Relaxed point defects in RbHoO2 (R-3m)

Each is one defect in a periodic cell, named by the atoms that it adds and removes. Nearby atoms may have rearranged, and its site needn't be the most stable one. Unless it was free, the lattice is the bulk crystal's, which may come from another functional.

Rb in place of one O atom (Ho12O23Rb13, charge -1), loosely relaxed in r2SCAN:
48
Lattice="-6.9098 1.9947 -6.5003 -1.7274 -6.9814 -6.5003 -8.6372 0.9973 6.5003" pbc="T T T"
O -10.309 -3.996 -10.816
Ho -8.609 -2.736 -9.929
O -5.169 -5.038 -8.645
O -10.309 -1.992 -8.64
O -6.937 -1.958 -8.624
Rb -8.771 -5.154 -8.239
Rb -13.83 -3.964 -6.542
Rb -3.453 -3.997 -6.5
Rb -8.638 -1.07 -6.54
Rb -10.566 -3.862 -6.279
Rb -6.754 -3.869 -6.349
O -10.539 -0.093 -4.474
O -6.86 -6.029 -4.324
O -15.606 -3.02 -4.287
O -12.138 -2.987 -4.315
O -5.147 -2.966 -4.333
O -8.652 -2.924 -4.341
O -13.846 -0.053 -4.295
O -6.892 0.06 -4.334
Ho -8.887 0.87 -3.624
Ho -4.928 0.894 -3.492
Ho -8.591 -4.959 -3.315
Ho -12.025 -4.994 -3.211
Ho -5.168 -4.992 -3.208
Ho -13.828 -2.002 -3.163
Ho -10.4 -2.029 -3.193
Ho -6.912 -1.959 -3.217
Ho -3.45 -1.99 -3.218
Ho -12.146 0.985 -3.182
O -8.648 -0.887 -2.173
O -5.161 -0.908 -2.154
O -10.294 1.939 -2.164
O -10.341 -3.992 -2.109
O -6.891 -3.963 -2.129
O -1.729 -0.992 -2.092
O -13.818 2.021 -2.099
O -12.088 -0.998 -2.049
Rb -8.634 -3.036 -0.026
Rb -5.183 -2.993 -0.012
Rb -13.821 0.015 -0.006
Rb -10.32 0.017 -0.035
Rb -0.013 0.002 -0.006
Rb -3.536 0.06 -0.041
Rb -6.907 -0.286 0.261
O -10.361 -1.908 2.049
O -11.99 0.947 2.024
O -8.628 0.992 2.133
Ho -8.616 -0.941 3.305

Rb in place of one O atom (Ho12O23Rb13, charge +2, atomic moments summing to 0.9 μB), relaxed in r2SCAN:
48
Lattice="-6.9098 1.9947 -6.5003 -1.7274 -6.9814 -6.5003 -8.6372 0.9973 6.5003" pbc="T T T"
O -10.296 -4.025 -10.841
Ho -8.618 -2.711 -10.072
O -10.238 -2.041 -8.667
O -5.3 -5.06 -8.649
O -7.033 -2.059 -8.649
Rb -8.657 -4.995 -8.254
Rb -13.832 -3.964 -6.569
Rb -8.636 -1.089 -6.557
Rb -10.601 -3.885 -6.22
Rb -6.687 -3.868 -6.217
O -10.516 -0.088 -4.48
O -15.598 -3.021 -4.361
O -6.832 -6.025 -4.305
O -12.148 -3.003 -4.271
O -5.135 -2.963 -4.273
O -8.635 -2.903 -4.297
O -13.858 -0.04 -4.273
O -6.908 0.071 -4.346
Ho -8.9 0.846 -3.584
Ho -4.934 0.875 -3.571
Ho -8.589 -4.956 -3.328
Ho -12.035 -5.002 -3.175
Ho -5.14 -5.01 -3.187
Ho -13.862 -2.018 -3.188
Ho -10.416 -2.037 -3.187
Ho -3.446 -1.989 -3.211
Ho -6.91 -1.946 -3.186
Ho -12.153 0.976 -3.186
O -8.636 -0.859 -2.157
O -5.16 -0.862 -2.164
O -10.249 1.929 -2.159
O -10.35 -3.99 -2.098
O -6.885 -3.976 -2.114
O -12.115 -1.009 -2.065
O -1.739 -1.003 -2.064
O -13.812 2.009 -2.1
Rb -8.622 -3.009 -0.069
Rb -3.524 0.044 -0.059
Rb -12.099 -2.99 -0.033
Rb -5.181 -2.99 -0.003
Rb -13.823 -0.008 -0.034
Rb -10.309 0.034 -0.04
Rb -0.018 -0.013 -0.021
Rb -6.932 -0.249 0.282
O -10.356 -1.851 2.018
O -11.968 0.936 2.018
O -8.661 0.985 2.193
Ho -8.623 -0.938 3.325

Ho in place of one O atom (Ho13O23Rb12, charge +1, atomic moments summing to 1.8 μB), loosely relaxed in r2SCAN:
48
Lattice="-6.9098 1.9947 -6.5003 -1.7274 -6.9814 -6.5003 -8.6372 0.9973 6.5003" pbc="T T T"
Ho -8.862 -2.851 -9.984
O -7 -1.911 -8.764
O -5.133 -5.161 -8.717
Ho -6.833 -4.011 -8.333
Rb -3.582 -3.994 -6.56
Rb -8.668 -1.081 -6.562
Rb -5.257 -1.111 -6.581
Rb -13.866 -4.021 -6.488
Rb -10.42 -4.004 -6.471
Rb -7.089 -4.037 -5.714
O -3.557 -6.013 -4.378
O -12.063 -2.974 -4.43
O -7.005 -0.094 -4.395
O -5.215 -3.012 -4.272
O -10.403 -0.019 -4.346
O -6.952 -6.025 -4.192
O -15.569 -3.03 -4.183
O -8.723 -2.999 -4.168
Ho -13.63 -1.851 -3.494
Ho -5.194 0.704 -3.532
Ho -12.075 -5.026 -3.303
Ho -3.476 -2.007 -3.275
Ho -8.748 0.937 -3.302
Ho -10.37 -2.007 -3.184
Ho -12.101 1.023 -3.195
Ho -8.717 -5.029 -3.088
Ho -5.226 -5.004 -3.129
Ho -6.961 -2.026 -3.113
O -3.49 -3.957 -2.17
O -5.181 -1.043 -2.178
O -1.731 -1.008 -2.169
O -10.449 -4.02 -2.058
O -12.133 -1.002 -2.143
O -8.673 -0.977 -2.073
O -13.887 1.94 -2.064
O -10.367 1.961 -2.08
O -6.943 -4.008 -2.004
Rb -8.693 -3.015 0.016
Rb -5.119 -2.954 -0.034
Rb -0.117 -0.06 -0.008
Rb -10.384 -0.011 -0.025
Rb -6.946 -0.018 0.024
Rb -3.539 0.003 -0.043
O -6.875 -1.953 2.048
O -10.418 -1.946 2.008
O -12.067 0.926 2.002
O -8.595 1.021 2.13
Ho -8.664 -0.964 3.2

Ho in place of one O atom (Ho13O23Rb12, charge +3), loosely relaxed in r2SCAN:
48
Lattice="-6.9098 1.9947 -6.5003 -1.7274 -6.9814 -6.5003 -8.6372 0.9973 6.5003" pbc="T T T"
Ho -8.6 -2.973 -9.91
O -6.961 -1.984 -8.671
O -5.224 -4.985 -8.611
O -10.258 -2.96 -8.363
Ho -10.297 -5.175 -7.909
Rb -8.62 -1.042 -6.756
Rb -13.703 -4.01 -6.494
Rb -3.491 -4.002 -6.491
Rb -6.858 -3.89 -6.414
Rb -10.268 -3.492 -5.73
O -3.415 -6.031 -4.566
O -10.466 -0.176 -4.547
O -6.763 -0.098 -4.538
O -6.895 -5.945 -4.378
O -15.535 -3.015 -4.386
O -5.079 -2.99 -4.264
O -12.099 -2.918 -4.168
O -8.535 -2.836 -4.091
Ho -8.631 0.803 -4.054
Ho -5.162 -5.026 -3.325
Ho -3.408 -1.814 -3.323
Ho -12.148 0.961 -3.314
Ho -5.094 0.999 -3.324
Ho -12.033 -4.912 -3.152
Ho -8.556 -4.948 -3.164
Ho -13.838 -1.979 -3.205
Ho -6.776 -1.965 -3.196
Ho -10.367 -1.874 -3.034
O -10.311 1.859 -2.392
O -13.778 1.993 -2.158
O -6.798 -4.012 -2.097
O -10.325 -3.934 -2.059
O -5.084 -0.958 -2.116
O -1.705 -0.982 -2.121
O -12.1 -0.917 -2.069
O -8.582 -0.445 -2.11
Rb -10.218 -5.958 -0.108
Rb -13.804 0.005 -0.062
Rb -3.483 0.059 -0.116
Rb -8.594 -2.976 0.023
Rb -5.19 -3.037 -0.044
Rb -10.471 -0.114 0.143
Rb -6.735 -0.138 0.169
O -6.943 -2.011 2.109
O -12.045 1.028 2.119
O -8.605 1.071 2.098
O -10.414 -1.996 2.157
Ho -8.615 -0.966 3.242

Ho in place of one O atom (Ho13O23Rb12, charge +5), loosely relaxed in r2SCAN:
48
Lattice="-6.9098 1.9947 -6.5003 -1.7274 -6.9814 -6.5003 -8.6372 0.9973 6.5003" pbc="T T T"
O -10.098 -4.16 -10.501
O -7.201 -4.157 -10.499
Ho -8.575 -2.434 -9.914
Ho -8.682 -5.058 -9.314
O -5.191 -5.065 -8.616
O -10.256 -1.99 -8.636
O -6.974 -1.965 -8.596
Rb -1.727 -6.971 -6.495
Rb -13.8 -3.987 -6.544
Rb -3.476 -3.987 -6.508
Rb -8.627 -0.995 -6.513
Rb -5.19 -1.016 -6.511
Rb -6.851 -3.956 -6.319
Rb -10.43 -3.93 -6.336
O -10.681 -0.172 -4.501
O -6.849 -5.989 -4.319
O -12.166 -3.052 -4.317
O -5.18 -2.992 -4.296
O -8.616 -2.935 -4.318
O -6.923 0.304 -4.06
Ho -9.204 0.683 -3.476
Ho -4.643 0.773 -3.465
Ho -11.925 -5.018 -3.199
Ho -5.194 -4.991 -3.163
Ho -8.563 -4.944 -3.219
Ho -10.468 -2.128 -3.206
Ho -13.819 -1.992 -3.158
Ho -6.921 -1.995 -3.176
Ho -3.459 -1.995 -3.188
Ho -12.269 0.98 -3.202
O -8.692 -0.929 -2.166
O -5.137 -0.869 -2.159
O -10.364 1.909 -2.159
O -10.326 -4.004 -2.066
O -6.845 -3.946 -2.101
O -12.167 -1.04 -2.092
O -1.728 -0.995 -2.088
O -13.824 2.039 -2.062
Rb -10.309 0.018 -0.059
Rb -8.63 -2.977 -0.033
Rb -5.241 -3.02 -0.009
Rb -3.46 0.011 -0.03
Rb -6.891 -0.088 0.175
O -10.35 -1.747 2.008
O -11.834 0.881 1.987
O -7.006 -2.03 2.184
O -8.53 1.056 2.156
Ho -8.587 -0.844 3.302

Ho in place of one O atom (Ho13O23Rb12, charge -1, atomic moments summing to 3.6 μB), loosely relaxed in r2SCAN:
48
Lattice="-6.9098 1.9947 -6.5003 -1.7274 -6.9814 -6.5003 -8.6372 0.9973 6.5003" pbc="T T T"
Ho -8.63 -2.901 -9.771
O -5.127 -4.989 -8.684
O -6.97 -1.982 -8.526
Rb -10.423 -3.955 -6.484
Rb -6.844 -3.951 -6.491
Rb -13.742 -3.918 -6.52
Rb -8.718 -1.011 -6.503
O -10.623 -0.012 -4.474
O -3.473 -5.837 -4.431
O -12.138 -2.975 -4.363
O -8.671 -3.032 -4.404
O -5.152 -2.985 -4.409
O -15.528 -2.842 -4.409
O -6.926 0.089 -4.294
O -6.872 -5.903 -4.214
O -13.871 -0.057 -4.129
Ho -8.877 1.092 -3.666
Ho -4.965 1.087 -3.635
Ho -6.926 -2.088 -3.39
Ho -10.41 -1.973 -3.289
Ho -3.429 -1.956 -3.29
Ho -12.047 -4.964 -3.218
Ho -8.639 -4.941 -3.151
Ho -5.166 -4.933 -3.216
Ho -13.81 -1.984 -3.164
Ho -12.109 0.995 -3.092
O -8.727 -0.93 -2.358
O -5.117 -0.94 -2.318
O -10.379 2.022 -2.189
O -10.349 -3.913 -2.07
O -6.91 -3.921 -2.111
O -3.436 -3.912 -2.116
O -12.062 -0.988 -2.031
O -1.762 -0.983 -2.049
O -13.829 2.03 -2.014
Ho -6.921 0.301 -1.755
Rb -5.24 -2.913 -0.068
Rb -10.214 0.038 -0.058
Rb -3.593 0.099 -0.118
Rb -10.388 -5.918 0
Rb -12.059 -2.935 0.012
Rb -8.611 -2.873 -0.019
Rb -13.805 0.021 0.027
Rb -6.823 -0.124 0.84
O -11.874 0.974 2.003
O -10.301 -1.961 2.134
O -8.629 1.014 2.288
Ho -8.677 -0.992 3.414

Ho in place of one O atom (Ho13O23Rb12, charge -3), loosely relaxed in r2SCAN:
48
Lattice="-6.9098 1.9947 -6.5003 -1.7274 -6.9814 -6.5003 -8.6372 0.9973 6.5003" pbc="T T T"
Ho -8.626 -2.959 -9.724
O -5.04 -4.987 -8.582
O -6.834 -1.869 -8.579
Ho -8.644 -4.984 -8.001
Rb -13.882 -3.993 -6.505
Rb -8.66 -1.061 -6.537
Rb -6.62 -3.809 -6.355
Rb -6.952 1.969 -6.433
Rb -10.624 -3.832 -6.336
O -3.557 -5.952 -4.502
O -15.464 -2.948 -4.487
O -6.925 -0.104 -4.501
O -6.909 -5.999 -4.359
O -8.651 -2.982 -4.36
O -5.14 -2.971 -4.361
O -10.453 -0.051 -4.443
O -12.148 -2.98 -4.337
O -13.835 -0.053 -4.338
Ho -8.618 -4.975 -3.307
Ho -3.452 -1.996 -3.276
Ho -8.692 0.969 -3.325
Ho -12.089 -4.992 -3.234
Ho -5.142 -5.008 -3.235
Ho -13.874 -2.026 -3.199
Ho -10.382 -2.001 -3.244
Ho -6.909 -1.948 -3.235
Ho -12.106 0.985 -3.244
Ho -5.145 0.987 -3.231
O -5.118 -1.101 -2.151
O -10.351 -4.003 -2.117
O -6.916 -3.991 -2.111
O -3.514 -3.884 -2.146
O -8.704 -1.11 -2.134
O -12.078 -0.989 -2.08
O -1.719 -0.993 -2.112
O -13.823 2.014 -2.118
O -10.494 1.995 -2.134
Rb -10.26 0.06 -0.068
Rb -12.002 -2.97 0.012
Rb -8.675 -3.045 -0.003
Rb -5.22 -3.008 -0.024
Rb -3.527 0.022 -0.04
Rb -13.749 0.068 0.009
Rb -6.915 -0.297 0.167
O -10.316 -1.962 2.07
O -12.038 1.021 2.068
O -8.631 1.002 2.143
Ho -8.64 -0.994 3.267

Ho in place of one O atom (Ho13O23Rb12, charge +2, atomic moments summing to 0.8 μB), loosely relaxed in r2SCAN:
48
Lattice="-6.9098 1.9947 -6.5003 -1.7274 -6.9814 -6.5003 -8.6372 0.9973 6.5003" pbc="T T T"
Ho -8.611 -2.906 -9.805
O -5.177 -4.986 -8.63
O -10.327 -2.003 -8.614
O -6.906 -1.99 -8.628
Rb -8.587 -1.137 -6.686
Rb -13.77 -3.956 -6.453
Rb -12.077 -0.985 -6.482
Rb -6.83 -3.947 -6.414
Rb -10.37 -3.737 -6.172
O -3.43 -5.813 -4.527
O -6.754 -0.061 -4.529
Ho -8.543 1.056 -4.459
O -10.392 -0.015 -4.434
O -6.831 -5.976 -4.314
O -15.567 -3.001 -4.327
O -12.067 -2.958 -4.295
O -5.146 -2.969 -4.318
O -8.59 -2.927 -4.313
O -13.777 0.006 -4.295
Ho -5.095 0.978 -3.311
Ho -12.042 -4.963 -3.205
Ho -8.566 -4.945 -3.221
Ho -5.151 -4.946 -3.223
Ho -13.805 -1.984 -3.207
Ho -10.35 -1.966 -3.175
Ho -6.858 -1.984 -3.222
Ho -3.446 -1.989 -3.179
Ho -12.061 0.996 -3.174
O -10.316 -3.958 -2.115
O -6.86 -3.959 -2.099
O -12.046 -0.971 -2.083
O -5.171 -0.956 -2.114
O -1.688 -0.975 -2.076
O -13.77 2.02 -2.115
O -8.607 -1.018 -1.966
O -10.366 2.032 -1.965
Ho -8.585 1.026 -1.64
Rb -10.15 -5.859 -0.174
Rb -3.548 0.114 -0.185
Rb -12.096 -2.979 -0.036
Rb -8.582 -2.961 0.047
Rb -13.811 -0.008 -0.034
Rb -10.596 -0.132 0.283
Rb -6.693 -0.132 0.327
O -8.597 1.02 2.134
O -10.338 -1.992 2.179
O -12.074 1.02 2.177
Ho -8.593 -0.966 3.294

Ho in place of one O atom (Ho13O23Rb12, charge +4, atomic moments summing to 0.7 μB), loosely relaxed in r2SCAN:
48
Lattice="-6.9098 1.9947 -6.5003 -1.7274 -6.9814 -6.5003 -8.6372 0.9973 6.5003" pbc="T T T"
O -10.138 -4.607 -10.585
Ho -8.481 -2.866 -9.946
O -6.948 -1.978 -8.695
O -5.172 -4.98 -8.576
O -10.251 -2.707 -8.573
Ho -10.272 -5.005 -8.515
Rb -8.716 -1.194 -6.917
Rb -3.473 -4.007 -6.464
Rb -12.14 -1.057 -6.49
Rb -13.842 -3.95 -6.398
Rb -6.833 -3.874 -6.41
Rb -10.321 -3.75 -5.917
O -6.52 -0.181 -4.554
O -10.645 -0.139 -4.504
O -15.512 -3.005 -4.357
O -6.906 -5.93 -4.339
Ho -8.576 0.227 -4.341
O -12.073 -2.966 -4.201
O -5.076 -3.036 -4.242
O -8.6 -2.567 -4.222
Ho -3.382 -1.869 -3.302
Ho -5.031 0.982 -3.298
Ho -8.634 -4.955 -3.158
Ho -5.34 -4.947 -3.187
Ho -13.812 -1.97 -3.193
Ho -6.706 -1.975 -3.184
Ho -12.124 1.009 -3.219
Ho -12.051 -4.958 -3.112
Ho -10.488 -1.96 -3.102
O -8.478 -0.258 -2.298
O -6.895 -3.935 -2.104
O -5.052 -0.965 -2.091
O -1.711 -1.019 -2.075
O -10.319 -3.93 -2.038
O -12.092 -0.954 -2.038
O -10.592 2.106 -1.911
Rb -10.268 -5.965 -0.054
Rb -13.727 0.004 -0.094
Rb -8.577 -2.907 -0.007
Rb -3.48 0.064 -0.028
Rb -6.791 -0.061 0.15
Rb -10.354 0.024 0.087
O -10.367 -1.967 2.092
O -6.922 -1.981 2.171
O -11.999 1.014 2.175
O -8.607 1.074 2.174
Ho -8.575 -0.922 3.247
O -6.924 0.077 4.371

Ho in place of one O atom (Ho13O23Rb12, charge -2, atomic moments summing to 2.7 μB), loosely relaxed in r2SCAN:
48
Lattice="-6.9098 1.9947 -6.5003 -1.7274 -6.9814 -6.5003 -8.6372 0.9973 6.5003" pbc="T T T"
Ho -8.64 -2.941 -9.76
O -5.239 -5.064 -8.686
O -6.972 -1.985 -8.535
Rb -13.733 -3.888 -6.563
Rb -8.72 -1.056 -6.51
Rb -6.798 -3.964 -6.437
Rb -10.479 -3.881 -6.44
O -6.96 -0.02 -4.599
O -15.493 -2.814 -4.478
O -3.514 -5.899 -4.415
O -8.661 -2.958 -4.362
O -5.163 -2.98 -4.411
O -10.479 -0.026 -4.415
O -6.932 -5.992 -4.28
O -12.096 -2.949 -4.283
O -13.825 -0.115 -4.094
Ho -5.083 1.06 -3.901
Ho -6.901 -1.965 -3.36
Ho -8.764 1.073 -3.44
Ho -3.439 -1.956 -3.31
Ho -12.098 -4.972 -3.191
Ho -8.642 -4.945 -3.249
Ho -5.197 -4.94 -3.231
Ho -10.378 -1.968 -3.234
Ho -12.101 1.004 -3.151
Ho -13.841 -2.031 -3.122
O -5.179 -0.877 -2.352
O -10.42 2.04 -2.157
O -10.335 -3.911 -2.07
O -6.921 -3.893 -2.128
O -3.487 -3.897 -2.147
O -8.433 -0.848 -2.143
O -12.002 -0.991 -2.017
O -1.784 -1.007 -2.049
O -13.821 2.039 -2.043
Ho -6.591 0.804 -1.555
Rb -10.245 0.083 -0.062
Rb -10.433 -5.932 -0.048
Rb -12.063 -2.962 0.033
Rb -8.678 -3.009 -0.016
Rb -5.235 -2.876 -0.037
Rb -13.766 -0.021 -0.046
Rb -3.516 0.031 -0.036
Rb -7.207 -0.369 0.724
O -11.858 0.966 1.979
O -10.307 -1.943 2.108
O -8.676 1.025 2.315
Ho -8.686 -1.009 3.432

Ho in place of one Rb atom (Ho13O24Rb11, charge +2), loosely relaxed in r2SCAN:
48
Lattice="-6.9098 1.9947 -6.5003 -1.7274 -6.9814 -6.5003 -8.6372 0.9973 6.5003" pbc="T T T"
Ho -8.627 -3 -9.9
O -8.625 -4.979 -8.772
O -5.269 -4.944 -8.697
O -10.38 -2.072 -8.729
O -6.917 -2.093 -8.701
Rb -6.956 -4.012 -6.564
Rb -13.672 -4.005 -6.471
Rb -10.338 -4.031 -6.512
Rb -3.51 -3.895 -6.493
Rb -8.698 -1.146 -6.52
Rb -5.13 -1.082 -6.497
O -3.244 -6.108 -4.805
O -15.711 -3.092 -4.768
O -6.908 0.185 -4.756
O -5.18 -2.99 -4.389
O -10.429 -0.036 -4.381
O -7.008 -6.013 -4.271
O -8.71 -3.059 -4.269
O -12.016 -3.033 -4.27
Ho -8.58 1.026 -3.397
Ho -5.184 1.005 -3.396
Ho -5.245 -4.976 -3.27
Ho -13.768 -1.964 -3.25
Ho -6.931 -2.031 -3.279
Ho -3.54 -2.045 -3.271
Ho -10.346 -1.921 -3.244
Ho -12.016 0.975 -3.24
Ho -12.101 -4.991 -3.128
Ho -8.677 -5.009 -3.139
O -5.249 -0.975 -2.219
O -8.58 -0.937 -2.227
O -10.28 2.019 -2.233
O -6.854 -3.955 -2.144
O -12.098 -1.002 -2.125
O -10.361 -4.26 -1.661
O -1.491 -0.86 -1.651
O -14.062 2.141 -1.665
Rb -5.189 -2.998 -0.009
Rb -8.569 -2.853 0.032
Rb -10.322 0.025 0.049
Rb -6.938 0.043 -0.011
Rb -3.613 0.026 -0.022
O -10.354 -1.881 2.205
O -6.903 -1.907 2.229
O -11.987 0.95 2.207
O -8.651 0.99 2.268
Ho -8.644 -1.003 3.369
Ho -8.647 1.009 6.375
